Relaxed point defects in Y4Te5Po (Pmc21)

Each is one defect in a periodic cell, named by the atoms that it adds and removes. Nearby atoms may have rearranged, and its site needn't be the most stable one. Unless it was free, the lattice is the bulk crystal's, which may come from another functional.

Y in place of one Po atom (Po5Te30Y25, charge +3), relaxed in r2SCAN+rVV10:
60
Lattice="0 11.8662 0 0 0 12.0418 12.821 0 0" pbc="T T T"
Y 6.419 5.039 0.199
Y 2.143 5.112 0.18
Y 10.696 5.126 0.171
Te 4.377 7.299 0.41
Te 8.462 7.301 0.4
Te 0.012 7.319 0.48
Te 6.416 2.189 1.441
Te 1.988 2.157 1.529
Te 10.823 2.197 1.509
Y 2.359 8.536 2.207
Y 10.476 8.524 2.212
Y 6.42 8.743 2.323
Po 4.194 11.133 2.659
Po 8.676 11.149 2.662
Y 12.751 0.086 2.984
Te 6.407 5.248 3.313
Te 2.208 5.446 3.291
Te 10.604 5.449 3.295
Y 4.307 2.94 3.659
Y 8.504 2.941 3.654
Y 12.816 3.467 3.775
Te 0.005 9.047 4.071
Te 4.33 8.234 4.63
Te 8.497 8.238 4.627
Te 2.002 1.418 5.287
Te 10.8 1.435 5.291
Te 6.404 1.477 5.497
Y 4.252 11.107 5.81
Y 8.555 11.11 5.812
Y 6.407 6.633 6.247
Y 2.255 6.683 6.247
Y 10.563 6.686 6.249
Y 12.806 11.169 6.211
Te 4.258 4.391 6.497
Te 8.563 4.4 6.497
Te 0.003 4.657 6.57
Te 2.137 9.506 7.489
Te 6.408 9.538 7.455
Te 10.666 9.509 7.494
Y 6.411 3.044 8.388
Y 2.153 3.136 8.395
Y 10.672 3.141 8.394
Po 4.231 0.653 8.666
Po 8.597 0.655 8.668
Po 0.007 0.802 8.733
Te 2.211 6.513 9.346
Te 6.417 6.492 9.313
Te 10.636 6.512 9.338
Y 0.002 8.76 9.718
Y 4.3 8.862 9.702
Y 8.513 8.862 9.694
Te 0.003 3.725 10.591
Te 4.252 3.542 10.681
Te 8.573 3.555 10.672
Te 6.418 10.336 11.524
Te 2.032 10.356 11.617
Te 10.807 10.36 11.629
Y 0.003 0.854 11.669
Y 4.245 0.677 11.826
Y 8.579 0.683 11.82

Y in place of one Po atom (Po5Te30Y25, charge +5), loosely relaxed in r2SCAN+rVV10:
60
Lattice="0 11.8662 0 0 0 12.0418 12.821 0 0" pbc="T T T"
Y 10.699 5.21 0.074
Y 2.159 5.122 0.205
Y 6.383 5.065 0.153
Te 8.43 7.331 0.343
Te 4.318 7.324 0.392
Te 0.017 7.342 0.489
Te 10.787 2.38 1.379
Te 6.461 2.237 1.465
Te 2.1 2.213 1.556
Y 2.326 8.62 2.226
Y 10.421 8.263 2.275
Y 6.316 8.602 2.349
Po 4.236 11.121 2.665
Po 8.361 11.053 2.688
Y 11.199 11.699 2.749
Te 6.39 5.328 3.283
Te 10.7 5.378 3.326
Te 2.149 5.487 3.326
Y 4.322 3.019 3.701
Y 8.493 3.086 3.701
Y 0.115 3.29 3.745
Te 12.704 9.339 3.96
Te 4.269 8.231 4.658
Te 8.488 8.205 4.666
Te 10.772 1.448 5.316
Te 2.131 1.537 5.443
Te 6.455 1.494 5.501
Y 4.283 11.123 5.805
Y 8.54 11.068 5.915
Y 0.123 11.311 6.186
Y 2.26 6.616 6.298
Y 6.391 6.64 6.261
Y 10.586 6.676 6.262
Te 4.303 4.406 6.545
Te 8.562 4.419 6.544
Te 12.812 4.585 6.548
Te 2.113 9.493 7.417
Te 6.392 9.537 7.447
Te 10.75 9.531 7.469
Y 6.412 2.997 8.388
Y 2.165 3.055 8.364
Y 10.675 3.174 8.438
Po 4.254 0.598 8.708
Po 8.641 0.626 8.708
Po 12.745 0.734 8.788
Te 6.411 6.549 9.316
Te 10.655 6.56 9.32
Te 2.202 6.547 9.365
Y 8.496 8.882 9.642
Y 0.039 8.806 9.728
Y 4.283 8.92 9.689
Te 4.254 3.55 10.646
Te 8.551 3.589 10.644
Te 0.041 3.729 10.586
Te 6.451 10.325 11.539
Te 2.106 10.368 11.581
Y 0.172 0.875 11.696
Y 8.545 0.714 11.802
Y 4.31 0.699 11.858
Te 10.901 10.447 11.863

Y in place of one Po atom (Po5Te30Y25, charge +4, atomic moments summing to 0.7 μB), loosely relaxed in r2SCAN+rVV10:
60
Lattice="0 11.8662 0 0 0 12.0418 12.821 0 0" pbc="T T T"
Y 6.42 5.044 0.196
Y 2.138 5.127 0.175
Y 10.694 5.149 0.166
Te 4.372 7.303 0.4
Te 8.46 7.316 0.395
Te 0.01 7.334 0.483
Te 6.418 2.189 1.449
Te 1.975 2.174 1.514
Te 10.828 2.231 1.486
Y 2.367 8.533 2.213
Y 10.469 8.519 2.224
Y 6.416 8.733 2.324
Po 4.201 11.124 2.654
Po 8.688 11.141 2.661
Y 12.709 0.067 2.972
Te 6.406 5.25 3.313
Te 2.214 5.443 3.286
Te 10.601 5.449 3.294
Y 4.307 2.951 3.67
Y 8.507 2.953 3.665
Y 12.815 3.474 3.746
Te 0.007 9.029 4.097
Te 4.329 8.233 4.634
Te 8.492 8.24 4.636
Te 1.969 1.407 5.274
Te 10.824 1.437 5.297
Te 6.406 1.473 5.498
Y 4.253 11.105 5.81
Y 8.555 11.106 5.819
Y 6.407 6.629 6.244
Y 2.246 6.675 6.242
Y 10.565 6.677 6.248
Y 12.816 11.164 6.235
Te 4.256 4.389 6.504
Te 8.562 4.391 6.507
Te 0.001 4.634 6.555
Te 2.139 9.501 7.483
Te 6.404 9.538 7.456
Te 10.671 9.504 7.489
Y 6.412 3.033 8.388
Y 2.154 3.145 8.4
Y 10.673 3.154 8.406
Po 4.215 0.655 8.665
Po 8.618 0.652 8.671
Po 0.006 0.801 8.727
Te 2.215 6.512 9.335
Te 6.423 6.497 9.31
Te 10.635 6.519 9.334
Y 0.005 8.757 9.722
Y 4.304 8.862 9.701
Y 8.507 8.857 9.69
Te 0.001 3.727 10.595
Te 4.251 3.546 10.684
Te 8.574 3.555 10.677
Te 6.422 10.337 11.527
Y 0.004 0.839 11.649
Te 2.03 10.357 11.623
Te 10.825 10.358 11.65
Y 4.256 0.678 11.83
Y 8.576 0.682 11.822
